Relaxed structures from a DFT study of AlH3(N(CH3)3) adsorbed on Al-terminated θ-CuAl2(001) precovered with 1.1 acac per nm²

They can include metastable forms and reference structures, such as a clean host or a free molecule. Learned potentials proposed many of the starting structures, and made any amorphous part.

A slab (Al81C13Cu30H26NO4), relaxed in rev-vdW-DF2 with the first 60 atoms held:
155
Lattice="13.5152 0 0 0 13.5152 0 0 0 27.5" pbc="T T F"
Al 2.275 0.068 6
Al 5.474 0.428 6
Al 13.447 2.275 6
Al 3.131 2.635 6
Al 7.681 2.771 6
Al 10.88 3.131 6
Al 5.338 4.978 6
Al 8.537 5.338 6
Al 13.087 5.474 6
Al 2.771 5.834 6
Al 10.744 7.681 6
Al 0.428 8.041 6
Al 4.978 8.177 6
Al 8.177 8.537 6
Al 2.635 10.384 6
Al 5.834 10.744 6
Al 10.384 10.88 6
Al 0.068 11.24 6
Al 8.041 13.087 6
Al 11.24 13.447 6
Cu 0 0 7.218
Cu 9.461 1.352 7.218
Cu 5.406 2.703 7.218
Cu 1.352 4.055 7.218
Cu 10.812 5.406 7.218
Cu 6.758 6.758 7.218
Cu 2.703 8.109 7.218
Cu 12.164 9.461 7.218
Cu 8.109 10.812 7.218
Cu 4.055 12.164 7.218
Al 3.987 0.924 8.435
Al 7.186 1.284 8.435
Al 11.736 1.419 8.435
Al 1.419 1.779 8.435
Al 9.393 3.627 8.435
Al 12.591 3.987 8.435
Al 3.627 4.122 8.435
Al 6.826 4.482 8.435
Al 1.284 6.33 8.435
Al 4.482 6.69 8.435
Al 9.033 6.826 8.435
Al 12.232 7.186 8.435
Al 6.69 9.033 8.435
Al 9.889 9.393 8.435
Al 0.924 9.529 8.435
Al 4.122 9.889 8.435
Al 12.096 11.736 8.435
Al 1.779 12.096 8.435
Al 6.33 12.232 8.435
Al 9.529 12.591 8.435
Cu 0 0 9.653
Cu 9.461 1.352 9.653
Cu 5.406 2.703 9.653
Cu 1.352 4.055 9.653
Cu 10.812 5.406 9.653
Cu 6.758 6.758 9.653
Cu 2.703 8.109 9.653
Cu 12.164 9.461 9.653
Cu 8.109 10.812 9.653
Cu 4.055 12.164 9.653
Al 4.986 8.211 10.742
Al 5.47 0.428 10.85
Al 13.427 2.26 10.833
Al 3.112 2.553 10.76
Al 7.678 2.793 10.8
Al 10.854 3.133 10.847
Al 13.064 5.527 10.817
Al 2.852 5.812 10.79
Al 10.734 7.68 10.765
Al 8.188 8.516 10.822
Al 2.606 10.369 10.84
Al 10.397 10.895 10.828
Al 8.029 13.096 10.819
Al 11.233 13.427 10.791
Al 2.275 0.008 10.906
Al 5.393 4.978 10.902
Al 8.527 5.356 10.913
Al 0.421 8.093 10.882
Al 5.82 10.757 10.856
Al 0.057 11.21 10.882
Cu 9.444 1.325 12.105
Cu 5.414 2.747 12.111
Cu 6.762 6.774 12.083
Cu 2.668 8.062 12.143
Cu 12.135 9.458 12.076
Cu 8.104 10.816 12.135
Cu 4.059 12.119 12.129
Cu 1.326 4.071 12.154
Cu 10.773 5.404 12.194
Cu 13.508 13.459 12.172
Al 3.611 4.162 13.003
Al 1.088 6.353 12.956
Al 6.524 9.083 13.012
Al 9.814 9.25 13.015
Al 9.684 12.548 13.046
Al 7.152 1.227 13.081
Al 11.698 1.323 13.149
Al 1.537 1.748 13.056
Al 9.198 3.585 13.06
Al 12.513 3.818 13.056
Al 1.708 11.952 13.145
Al 4.593 6.961 13.204
Al 4.117 1 13.259
Al 11.816 7.337 13.301
Al 3.973 9.841 13.264
Al 6.389 12.215 13.254
Al 6.76 4.543 13.413
Al 8.933 6.741 13.401
Al 0.84 9.454 13.36
Al 12.176 11.634 13.383
O 4.22 5.44 14.238
O 13.389 6.967 14.246
Al 4.018 12.237 14.705
H 5.779 11.799 14.831
H 2.258 12.397 14.751
H 3.73 10.491 14.89
C 5.527 5.056 14.988
O 8.208 6.255 14.995
C 0.313 8.272 14.974
O 12.646 10.995 15.016
H 4.728 3.073 15.431
H 2.287 7.42 15.397
C 5.95 6.289 15.707
C 7.215 6.798 15.712
C 12.619 8.727 15.717
C 12.123 9.996 15.739
H 7.964 8.802 15.85
C 1.418 7.844 15.928
H 10.129 10.755 15.93
C 5.124 3.959 15.96
H 5.218 6.747 16.388
H 12.169 8.002 16.411
H 4.963 1.009 16.527
H 6.009 3.642 16.534
C 7.597 8.004 16.52
H 1.769 8.727 16.488
C 10.94 10.381 16.58
H 2.599 0.516 16.745
H 4.355 4.315 16.672
H 1.052 7.095 16.654
H 6.167 13.214 16.65
N 4.146 12.589 16.784
C 5.212 0.073 17.043
H 6.749 8.388 17.103
H 5.428 10.93 17.069
H 2.061 12.37 17.108
H 8.425 7.755 17.202
H 10.564 9.536 17.171
H 3.691 10.584 17.296
H 11.21 11.209 17.255
C 2.852 13.11 17.288
C 4.484 11.32 17.474
H 5.3 0.257 18.127
H 2.926 13.323 18.368
H 4.59 11.496 18.559

A slab (Al81C13Cu30H26NO4), relaxed in rev-vdW-DF2 with the first 60 atoms held:
155
Lattice="13.5152 0 0 0 13.5152 0 0 0 27.5" pbc="T T F"
Al 2.275 0.068 6
Al 5.474 0.428 6
Al 13.447 2.275 6
Al 3.131 2.635 6
Al 7.681 2.771 6
Al 10.88 3.131 6
Al 5.338 4.978 6
Al 8.537 5.338 6
Al 13.087 5.474 6
Al 2.771 5.834 6
Al 10.744 7.681 6
Al 0.428 8.041 6
Al 4.978 8.177 6
Al 8.177 8.537 6
Al 2.635 10.384 6
Al 5.834 10.744 6
Al 10.384 10.88 6
Al 0.068 11.24 6
Al 8.041 13.087 6
Al 11.24 13.447 6
Cu 0 0 7.218
Cu 9.461 1.352 7.218
Cu 5.406 2.703 7.218
Cu 1.352 4.055 7.218
Cu 10.812 5.406 7.218
Cu 6.758 6.758 7.218
Cu 2.703 8.109 7.218
Cu 12.164 9.461 7.218
Cu 8.109 10.812 7.218
Cu 4.055 12.164 7.218
Al 3.987 0.924 8.435
Al 7.186 1.284 8.435
Al 11.736 1.419 8.435
Al 1.419 1.779 8.435
Al 9.393 3.627 8.435
Al 12.591 3.987 8.435
Al 3.627 4.122 8.435
Al 6.826 4.482 8.435
Al 1.284 6.33 8.435
Al 4.482 6.69 8.435
Al 9.033 6.826 8.435
Al 12.232 7.186 8.435
Al 6.69 9.033 8.435
Al 9.889 9.393 8.435
Al 0.924 9.529 8.435
Al 4.122 9.889 8.435
Al 12.096 11.736 8.435
Al 1.779 12.096 8.435
Al 6.33 12.232 8.435
Al 9.529 12.591 8.435
Cu 0 0 9.653
Cu 9.461 1.352 9.653
Cu 5.406 2.703 9.653
Cu 1.352 4.055 9.653
Cu 10.812 5.406 9.653
Cu 6.758 6.758 9.653
Cu 2.703 8.109 9.653
Cu 12.164 9.461 9.653
Cu 8.109 10.812 9.653
Cu 4.055 12.164 9.653
Al 3.131 2.585 10.75
Al 5.004 8.247 10.734
Al 5.482 0.436 10.844
Al 13.434 2.299 10.836
Al 10.885 3.13 10.765
Al 5.249 5.007 10.796
Al 8.562 5.291 10.814
Al 10.75 7.684 10.835
Al 0.425 8.026 10.795
Al 8.179 8.558 10.839
Al 10.38 10.91 10.793
Al 0.069 11.234 10.827
Al 11.222 13.44 10.827
Al 2.291 0.039 10.873
Al 7.686 2.721 10.874
Al 13.099 5.463 10.914
Al 2.709 5.845 10.915
Al 2.618 10.377 10.859
Al 5.832 10.788 10.893
Al 8.04 13.122 10.883
Cu 0.002 0.015 12.147
Cu 9.46 1.347 12.085
Cu 5.449 2.772 12.119
Cu 1.352 4.04 12.089
Cu 6.778 6.736 12.146
Cu 2.69 8.088 12.122
Cu 12.14 9.492 12.097
Cu 4.015 12.137 12.126
Cu 10.846 5.417 12.19
Cu 8.094 10.885 12.165
Al 7.029 4.462 12.95
Al 11.79 1.562 13.022
Al 1.629 1.73 13.012
Al 4.509 6.72 13.035
Al 12.409 7.239 13.049
Al 9.102 6.997 13.057
Al 6.572 9.056 13.067
Al 0.89 9.521 13.101
Al 9.892 9.498 13.145
Al 11.922 11.793 13.052
Al 3.551 3.927 13.162
Al 4.051 9.818 13.224
Al 1.651 12.047 13.214
Al 6.327 12.334 13.202
Al 4.247 0.979 13.302
Al 9.81 3.478 13.291
Al 7.21 1.345 13.397
Al 12.683 4.073 13.387
Al 1.336 6.284 13.42
Al 9.417 12.688 13.387
O 8.242 3.839 14.238
O 3.892 5.419 14.246
H 5.77 11.737 14.736
Al 4.039 12.204 14.699
H 2.271 12.427 14.82
H 3.736 10.465 14.85
C 7.77 2.556 14.986
O 13.423 4.613 14.96
C 2.578 5.797 14.993
O 8.905 13.333 15.01
H 5.815 3.467 15.391
H 3.35 7.798 15.438
C 8.96 2.076 15.741
C 0.88 4.074 15.712
C 2.147 4.573 15.723
C 9.441 0.801 15.751
H 11.422 0.01 15.94
H 0.141 2.066 15.875
C 6.684 3.052 15.931
C 2.97 6.903 15.961
H 9.422 2.789 16.441
H 2.865 4.125 16.425
H 3.961 1.163 16.518
H 6.325 2.215 16.55
C 0.463 2.892 16.537
H 2.082 7.208 16.537
C 10.614 0.389 16.592
H 7.076 3.833 16.61
H 6.091 13.435 16.605
H 2.423 0.286 16.718
H 3.743 6.556 16.671
N 4.155 12.583 16.768
H 6.069 11.711 17.044
C 3.464 0.348 17.062
H 2.436 11.407 17.145
H 10.999 1.221 17.194
H 1.278 2.539 17.183
H 13.109 3.155 17.161
C 5.571 12.675 17.205
H 3.987 10.534 17.282
H 10.33 13.071 17.256
C 3.475 11.481 17.493
H 3.489 0.547 18.148
H 5.617 12.946 18.274
H 3.488 11.677 18.578

A slab (Al81C13Cu30H26NO4), relaxed in rev-vdW-DF2 with the first 60 atoms held:
155
Lattice="13.5152 0 0 0 13.5152 0 0 0 27.5" pbc="T T F"
Al 2.275 0.068 6
Al 5.474 0.428 6
Al 13.447 2.275 6
Al 3.131 2.635 6
Al 7.681 2.771 6
Al 10.88 3.131 6
Al 5.338 4.978 6
Al 8.537 5.338 6
Al 13.087 5.474 6
Al 2.771 5.834 6
Al 10.744 7.681 6
Al 0.428 8.041 6
Al 4.978 8.177 6
Al 8.177 8.537 6
Al 2.635 10.384 6
Al 5.834 10.744 6
Al 10.384 10.88 6
Al 0.068 11.24 6
Al 8.041 13.087 6
Al 11.24 13.447 6
Cu 0 0 7.218
Cu 9.461 1.352 7.218
Cu 5.406 2.703 7.218
Cu 1.352 4.055 7.218
Cu 10.812 5.406 7.218
Cu 6.758 6.758 7.218
Cu 2.703 8.109 7.218
Cu 12.164 9.461 7.218
Cu 8.109 10.812 7.218
Cu 4.055 12.164 7.218
Al 3.987 0.924 8.435
Al 7.186 1.284 8.435
Al 11.736 1.419 8.435
Al 1.419 1.779 8.435
Al 9.393 3.627 8.435
Al 12.591 3.987 8.435
Al 3.627 4.122 8.435
Al 6.826 4.482 8.435
Al 1.284 6.33 8.435
Al 4.482 6.69 8.435
Al 9.033 6.826 8.435
Al 12.232 7.186 8.435
Al 6.69 9.033 8.435
Al 9.889 9.393 8.435
Al 0.924 9.529 8.435
Al 4.122 9.889 8.435
Al 12.096 11.736 8.435
Al 1.779 12.096 8.435
Al 6.33 12.232 8.435
Al 9.529 12.591 8.435
Cu 0 0 9.653
Cu 9.461 1.352 9.653
Cu 5.406 2.703 9.653
Cu 1.352 4.055 9.653
Cu 10.812 5.406 9.653
Cu 6.758 6.758 9.653
Cu 2.703 8.109 9.653
Cu 12.164 9.461 9.653
Cu 8.109 10.812 9.653
Cu 4.055 12.164 9.653
Al 4.985 8.212 10.743
Al 5.471 0.427 10.848
Al 13.425 2.261 10.831
Al 3.112 2.553 10.76
Al 7.679 2.794 10.799
Al 10.853 3.133 10.847
Al 13.064 5.527 10.817
Al 2.852 5.813 10.79
Al 10.734 7.681 10.765
Al 8.188 8.516 10.823
Al 2.607 10.369 10.841
Al 10.398 10.895 10.827
Al 8.03 13.095 10.819
Al 11.234 13.427 10.791
Al 2.274 0.008 10.906
Al 5.394 4.979 10.902
Al 8.527 5.356 10.914
Al 0.422 8.093 10.882
Al 5.82 10.757 10.856
Al 0.058 11.209 10.882
Cu 9.444 1.325 12.105
Cu 5.417 2.749 12.11
Cu 6.761 6.775 12.084
Cu 2.669 8.062 12.144
Cu 12.135 9.458 12.076
Cu 8.104 10.816 12.135
Cu 4.059 12.12 12.13
Cu 1.326 4.072 12.153
Cu 10.772 5.404 12.194
Cu 13.508 13.458 12.172
Al 3.611 4.161 13.003
Al 1.088 6.354 12.956
Al 6.521 9.085 13.012
Al 9.815 9.251 13.015
Al 9.684 12.548 13.046
Al 7.152 1.225 13.08
Al 11.699 1.324 13.148
Al 1.532 1.75 13.055
Al 9.197 3.584 13.061
Al 12.513 3.818 13.056
Al 1.709 11.953 13.148
Al 4.113 1.007 13.248
Al 4.592 6.959 13.205
Al 11.815 7.337 13.301
Al 3.969 9.845 13.271
Al 6.389 12.213 13.254
Al 6.761 4.544 13.415
Al 8.933 6.742 13.4
Al 0.842 9.455 13.361
Al 12.176 11.633 13.383
O 4.218 5.438 14.239
O 13.388 6.967 14.246
Al 4.019 12.251 14.703
H 5.773 11.796 14.83
H 2.256 12.391 14.757
H 3.74 10.503 14.898
C 5.526 5.054 14.99
O 8.205 6.252 14.992
C 0.314 8.272 14.974
O 12.648 10.996 15.015
H 4.731 3.068 15.435
H 2.287 7.415 15.396
C 5.949 6.288 15.707
C 7.213 6.797 15.71
C 12.621 8.727 15.718
C 12.125 9.997 15.741
H 7.966 8.8 15.842
C 1.419 7.842 15.928
H 10.133 10.76 15.935
C 5.122 3.957 15.962
H 5.289 0.922 16.43
H 5.217 6.747 16.389
H 12.171 8.004 16.413
H 6.006 3.645 16.54
C 7.596 8.004 16.514
H 1.772 8.723 16.488
H 2.849 0.855 16.564
C 10.944 10.383 16.584
H 4.35 4.313 16.671
H 1.051 7.093 16.654
H 6.234 12.957 16.735
N 4.13 12.697 16.763
C 5.338 0.003 17.029
H 2.028 12.849 17.006
H 6.749 8.393 17.095
H 8.424 7.756 17.198
H 10.567 9.538 17.174
H 5.095 10.865 17.197
C 2.925 13.459 17.175
H 3.315 10.83 17.339
H 11.217 11.21 17.259
C 4.214 11.431 17.529
H 5.39 0.258 18.101
H 2.998 0.214 18.242
H 4.295 11.643 18.608

A slab (Al81C13Cu30H26NO4), relaxed in rev-vdW-DF2 with the first 60 atoms held:
155
Lattice="13.5152 0 0 0 13.5152 0 0 0 27.5" pbc="T T F"
Al 2.275 0.068 6
Al 5.474 0.428 6
Al 13.447 2.275 6
Al 3.131 2.635 6
Al 7.681 2.771 6
Al 10.88 3.131 6
Al 5.338 4.978 6
Al 8.537 5.338 6
Al 13.087 5.474 6
Al 2.771 5.834 6
Al 10.744 7.681 6
Al 0.428 8.041 6
Al 4.978 8.177 6
Al 8.177 8.537 6
Al 2.635 10.384 6
Al 5.834 10.744 6
Al 10.384 10.88 6
Al 0.068 11.24 6
Al 8.041 13.087 6
Al 11.24 13.447 6
Cu 0 0 7.218
Cu 9.461 1.352 7.218
Cu 5.406 2.703 7.218
Cu 1.352 4.055 7.218
Cu 10.812 5.406 7.218
Cu 6.758 6.758 7.218
Cu 2.703 8.109 7.218
Cu 12.164 9.461 7.218
Cu 8.109 10.812 7.218
Cu 4.055 12.164 7.218
Al 3.987 0.924 8.435
Al 7.186 1.284 8.435
Al 11.736 1.419 8.435
Al 1.419 1.779 8.435
Al 9.393 3.627 8.435
Al 12.591 3.987 8.435
Al 3.627 4.122 8.435
Al 6.826 4.482 8.435
Al 1.284 6.33 8.435
Al 4.482 6.69 8.435
Al 9.033 6.826 8.435
Al 12.232 7.186 8.435
Al 6.69 9.033 8.435
Al 9.889 9.393 8.435
Al 0.924 9.529 8.435
Al 4.122 9.889 8.435
Al 12.096 11.736 8.435
Al 1.779 12.096 8.435
Al 6.33 12.232 8.435
Al 9.529 12.591 8.435
Cu 0 0 9.653
Cu 9.461 1.352 9.653
Cu 5.406 2.703 9.653
Cu 1.352 4.055 9.653
Cu 10.812 5.406 9.653
Cu 6.758 6.758 9.653
Cu 2.703 8.109 9.653
Cu 12.164 9.461 9.653
Cu 8.109 10.812 9.653
Cu 4.055 12.164 9.653
Al 5.456 0.423 10.841
Al 3.116 2.612 10.832
Al 7.685 2.749 10.838
Al 10.917 3.141 10.789
Al 5.298 5.006 10.8
Al 8.528 5.302 10.761
Al 2.76 5.842 10.777
Al 10.633 7.707 10.769
Al 0.444 8.006 10.811
Al 5.814 10.709 10.844
Al 10.409 10.957 10.762
Al 0.107 11.231 10.78
Al 8.015 13.099 10.797
Al 2.283 0.074 10.872
Al 13.468 2.313 10.893
Al 13.094 5.456 10.866
Al 4.978 8.167 10.898
Al 8.082 8.553 10.905
Al 2.667 10.366 10.875
Al 11.263 13.496 10.866
Cu 9.439 1.347 12.128
Cu 5.42 2.715 12.115
Cu 1.365 4.074 12.078
Cu 10.829 5.456 12.125
Cu 6.724 6.748 12.086
Cu 12.145 9.438 12.123
Cu 8.106 10.803 12.117
Cu 4.033 12.154 12.124
Cu 0.001 0.109 12.184
Cu 2.723 8.096 12.2
Al 12.385 7.171 12.935
Al 3.706 4.27 13.008
Al 6.919 4.451 13.038
Al 9.884 9.368 12.994
Al 0.934 9.643 13.029
Al 3.889 1.045 13.115
Al 7.128 1.137 13.059
Al 11.713 1.643 13.067
Al 9.439 3.631 13.112
Al 12.104 11.745 13.101
Al 9.597 12.56 13.07
Al 8.921 6.598 13.167
Al 4.182 9.866 13.202
Al 1.64 12.139 13.176
Al 6.355 12.133 13.221
Al 1.67 6.175 13.319
Al 1.328 1.951 13.401
Al 12.633 4.098 13.356
Al 4.578 6.795 13.424
Al 6.704 9.008 13.37
O 0.077 6.577 14.229
O 9.254 8.104 14.227
Al 3.972 12.22 14.656
H 3.743 10.496 14.838
H 5.74 11.875 14.826
H 2.221 12.419 14.777
C 13.17 5.273 14.966
C 7.933 8.486 14.959
O 0.993 2.555 15.083
O 5.235 7.238 15.055
H 11.189 6.094 15.405
H 8.687 10.495 15.407
C 1.447 3.62 15.749
C 0.889 4.864 15.69
C 6.27 6.73 15.741
C 7.526 7.254 15.691
H 5.535 4.727 15.938
C 12.069 5.686 15.931
C 8.325 9.592 15.928
H 3.467 2.955 15.978
H 4.771 1.144 16.327
H 1.319 5.623 16.361
H 8.281 6.805 16.353
H 11.739 4.802 16.499
H 7.44 9.879 16.518
H 6.07 13.449 16.505
H 2.411 0.445 16.625
C 2.656 3.366 16.605
C 5.938 5.53 16.581
H 12.431 6.446 16.648
H 9.109 9.25 16.628
N 4.103 12.684 16.703
C 5.094 0.259 16.891
H 5.528 11.156 17.04
H 3.012 4.283 17.091
H 6.815 5.151 17.121
H 2.068 12.287 17.133
C 2.782 13.116 17.22
H 5.146 5.785 17.304
H 3.831 10.667 17.296
H 2.424 2.618 17.38
C 4.557 11.477 17.438
H 5.18 0.508 17.962
H 2.874 13.414 18.279
H 4.655 11.707 18.513

A slab (Al81C13Cu30H26NO4), relaxed in rev-vdW-DF2 with the first 60 atoms held:
155
Lattice="13.5152 0 0 0 13.5152 0 0 0 27.5" pbc="T T F"
Al 2.275 0.068 6
Al 5.474 0.428 6
Al 13.447 2.275 6
Al 3.131 2.635 6
Al 7.681 2.771 6
Al 10.88 3.131 6
Al 5.338 4.978 6
Al 8.537 5.338 6
Al 13.087 5.474 6
Al 2.771 5.834 6
Al 10.744 7.681 6
Al 0.428 8.041 6
Al 4.978 8.177 6
Al 8.177 8.537 6
Al 2.635 10.384 6
Al 5.834 10.744 6
Al 10.384 10.88 6
Al 0.068 11.24 6
Al 8.041 13.087 6
Al 11.24 13.447 6
Cu 0 0 7.218
Cu 9.461 1.352 7.218
Cu 5.406 2.703 7.218
Cu 1.352 4.055 7.218
Cu 10.812 5.406 7.218
Cu 6.758 6.758 7.218
Cu 2.703 8.109 7.218
Cu 12.164 9.461 7.218
Cu 8.109 10.812 7.218
Cu 4.055 12.164 7.218
Al 3.987 0.924 8.435
Al 7.186 1.284 8.435
Al 11.736 1.419 8.435
Al 1.419 1.779 8.435
Al 9.393 3.627 8.435
Al 12.591 3.987 8.435
Al 3.627 4.122 8.435
Al 6.826 4.482 8.435
Al 1.284 6.33 8.435
Al 4.482 6.69 8.435
Al 9.033 6.826 8.435
Al 12.232 7.186 8.435
Al 6.69 9.033 8.435
Al 9.889 9.393 8.435
Al 0.924 9.529 8.435
Al 4.122 9.889 8.435
Al 12.096 11.736 8.435
Al 1.779 12.096 8.435
Al 6.33 12.232 8.435
Al 9.529 12.591 8.435
Cu 0 0 9.653
Cu 9.461 1.352 9.653
Cu 5.406 2.703 9.653
Cu 1.352 4.055 9.653
Cu 10.812 5.406 9.653
Cu 6.758 6.758 9.653
Cu 2.703 8.109 9.653
Cu 12.164 9.461 9.653
Cu 8.109 10.812 9.653
Cu 4.055 12.164 9.653
Al 13.456 2.28 10.825
Al 3.128 2.585 10.764
Al 7.705 2.837 10.756
Al 10.906 3.149 10.808
Al 5.309 4.968 10.818
Al 13.084 5.503 10.783
Al 2.762 5.83 10.838
Al 0.409 8.029 10.816
Al 4.987 8.161 10.83
Al 8.21 8.544 10.782
Al 2.601 10.403 10.818
Al 5.838 10.7 10.758
Al 0.06 11.249 10.785
Al 7.941 13.108 10.776
Al 11.256 13.395 10.806
Al 2.287 0.035 10.918
Al 5.389 0.431 10.94
Al 8.55 5.378 10.853
Al 10.759 7.719 10.903
Al 10.392 10.844 10.877
Cu 9.481 1.335 12.138
Cu 5.391 2.659 12.124
Cu 1.332 4.088 12.102
Cu 6.725 6.734 12.133
Cu 2.704 8.091 12.134
Cu 12.183 9.476 12.081
Cu 8.148 10.85 12.128
Cu 4.064 12.117 12.082
Cu 0.025 0.004 12.2
Cu 10.796 5.495 12.165
Al 9.708 12.572 12.944
Al 7.206 1.257 13.003
Al 11.803 1.603 13.02
Al 1.626 1.836 12.999
Al 1.097 6.383 13.04
Al 0.992 9.636 13.021
Al 4.251 9.813 13.038
Al 9.386 3.647 13.101
Al 3.601 4.047 13.116
Al 12.585 4.105 13.138
Al 6.878 4.416 13.066
Al 4.427 6.558 13.092
Al 8.997 7.038 13.054
Al 6.78 9.019 13.129
Al 6.259 12.008 13.167
Al 1.851 12.13 13.343
Al 12.136 7.29 13.38
Al 9.959 9.479 13.407
Al 12.508 11.571 13.352
Al 3.949 0.725 13.581
O 10.915 11.997 14.244
O 6.636 13.491 14.247
O 2.776 12.869 14.802
C 5.363 0.378 15.033
O 11.638 7.997 14.972
C 10.486 10.691 14.988
H 6.158 2.377 15.422
H 8.521 11.546 15.437
C 12.197 8.97 15.706
C 11.717 10.248 15.7
C 3.623 12.245 15.675
H 2.703 10.314 15.77
C 4.903 12.688 15.774
H 0.361 2.368 15.89
H 0.664 8.171 15.884
H 0.685 0.602 15.97
C 5.796 1.49 15.971
C 9.394 11.116 15.957
H 11.841 0.163 16.249
H 11.454 1.915 16.21
H 12.172 10.953 16.411
C 13.377 8.562 16.535
H 9.048 10.233 16.518
C 3.042 11.114 16.453
H 5.562 12.228 16.522
C 0.585 1.521 16.563
H 4.939 1.809 16.584
H 6.597 1.149 16.653
H 9.769 11.856 16.687
C 11.733 1.068 16.862
H 2.153 11.45 17.013
H 1.531 1.708 17.089
H 0.249 9.401 17.127
H 13.092 7.739 17.211
H 3.778 10.696 17.151
H 10.945 0.904 17.61
N 13.012 1.352 17.558
H 12.633 3.444 17.71
H 0.065 12.1 17.704
C 12.877 2.589 18.363
Al 13.479 13.293 18.79
H 0.307 2.783 18.886
H 12.079 2.452 19.104
H 1.367 0.275 19.399
H 12.19 13.268 19.749

A slab (Al80C10Cu30H14O4), relaxed in rev-vdW-DF2 with the first 60 atoms held:
138
Lattice="13.5152 0 0 0 13.5152 0 0 0 27.5" pbc="T T F"
Al 2.275 0.068 6
Al 5.474 0.428 6
Al 13.447 2.275 6
Al 3.131 2.635 6
Al 7.681 2.771 6
Al 10.88 3.131 6
Al 5.338 4.978 6
Al 8.537 5.338 6
Al 13.087 5.474 6
Al 2.771 5.834 6
Al 10.744 7.681 6
Al 0.428 8.041 6
Al 4.978 8.177 6
Al 8.177 8.537 6
Al 2.635 10.384 6
Al 5.834 10.744 6
Al 10.384 10.88 6
Al 0.068 11.24 6
Al 8.041 13.087 6
Al 11.24 13.447 6
Cu 0 0 7.218
Cu 9.461 1.352 7.218
Cu 5.406 2.703 7.218
Cu 1.352 4.055 7.218
Cu 10.812 5.406 7.218
Cu 6.758 6.758 7.218
Cu 2.703 8.109 7.218
Cu 12.164 9.461 7.218
Cu 8.109 10.812 7.218
Cu 4.055 12.164 7.218
Al 3.987 0.924 8.435
Al 7.186 1.284 8.435
Al 11.736 1.419 8.435
Al 1.419 1.779 8.435
Al 9.393 3.627 8.435
Al 12.591 3.987 8.435
Al 3.627 4.122 8.435
Al 6.826 4.482 8.435
Al 1.284 6.33 8.435
Al 4.482 6.69 8.435
Al 9.033 6.826 8.435
Al 12.232 7.186 8.435
Al 6.69 9.033 8.435
Al 9.889 9.393 8.435
Al 0.924 9.529 8.435
Al 4.122 9.889 8.435
Al 12.096 11.736 8.435
Al 1.779 12.096 8.435
Al 6.33 12.232 8.435
Al 9.529 12.591 8.435
Cu 0 0 9.653
Cu 9.461 1.352 9.653
Cu 5.406 2.703 9.653
Cu 1.352 4.055 9.653
Cu 10.812 5.406 9.653
Cu 6.758 6.758 9.653
Cu 2.703 8.109 9.653
Cu 12.164 9.461 9.653
Cu 8.109 10.812 9.653
Cu 4.055 12.164 9.653
Al 2.283 0.061 10.831
Al 5.509 0.436 10.784
Al 13.414 2.3 10.809
Al 3.134 2.604 10.764
Al 10.876 3.139 10.774
Al 5.252 4.995 10.776
Al 8.558 5.291 10.816
Al 10.762 7.68 10.837
Al 0.422 7.99 10.773
Al 5.007 8.241 10.761
Al 8.21 8.55 10.811
Al 2.607 10.375 10.818
Al 10.384 10.909 10.782
Al 0.06 11.234 10.836
Al 11.223 13.438 10.823
Al 7.689 2.736 10.878
Al 13.095 5.446 10.92
Al 2.711 5.831 10.905
Al 5.85 10.785 10.853
Al 8.058 13.124 10.901
Cu 9.481 1.367 12.078
Cu 5.441 2.743 12.134
Cu 1.348 4.029 12.086
Cu 6.785 6.74 12.143
Cu 2.71 8.07 12.115
Cu 12.151 9.486 12.103
Cu 4.022 12.147 12.131
Cu -0.001 13.499 12.136
Cu 10.844 5.41 12.199
Cu 8.101 10.898 12.165
Al 7.006 4.46 12.949
Al 11.812 1.56 13.01
Al 1.528 1.72 13.036
Al 4.504 6.637 12.991
Al 12.417 7.23 13.046
Al 11.909 11.785 13.037
Al 4.059 0.915 13.123
Al 9.104 6.997 13.053
Al 6.688 9.053 13.099
Al 0.904 9.441 13.118
Al 9.89 9.498 13.135
Al 4.189 9.835 13.063
Al 1.722 11.956 13.085
Al 6.297 12.442 13.054
Al 3.527 3.86 13.202
Al 9.802 3.473 13.323
Al 7.261 1.366 13.409
Al 12.682 4.069 13.395
Al 1.343 6.27 13.428
Al 9.437 12.696 13.374
O 8.221 3.876 14.24
O 3.9 5.374 14.233
C 7.785 2.582 14.991
O 13.44 4.624 14.952
C 2.595 5.772 14.988
O 8.928 13.403 14.965
H 5.818 3.441 15.417
H 3.396 7.762 15.423
C 9.484 0.852 15.712
C 9.004 2.129 15.715
C 0.888 4.06 15.701
C 2.161 4.545 15.709
H 11.461 0.043 15.883
H 0.065 2.086 15.857
C 6.69 3.021 15.949
C 3.007 6.873 15.95
H 9.455 2.835 16.427
H 2.875 4.088 16.408
C 10.659 0.425 16.54
H 6.341 2.149 16.524
C 0.459 2.879 16.518
H 2.129 7.191 16.533
H 7.06 3.78 16.662
H 3.78 6.519 16.656
H 11.054 1.251 17.145
H 1.287 2.469 17.111
H 13.151 3.167 17.192
H 10.37 13.109 17.201
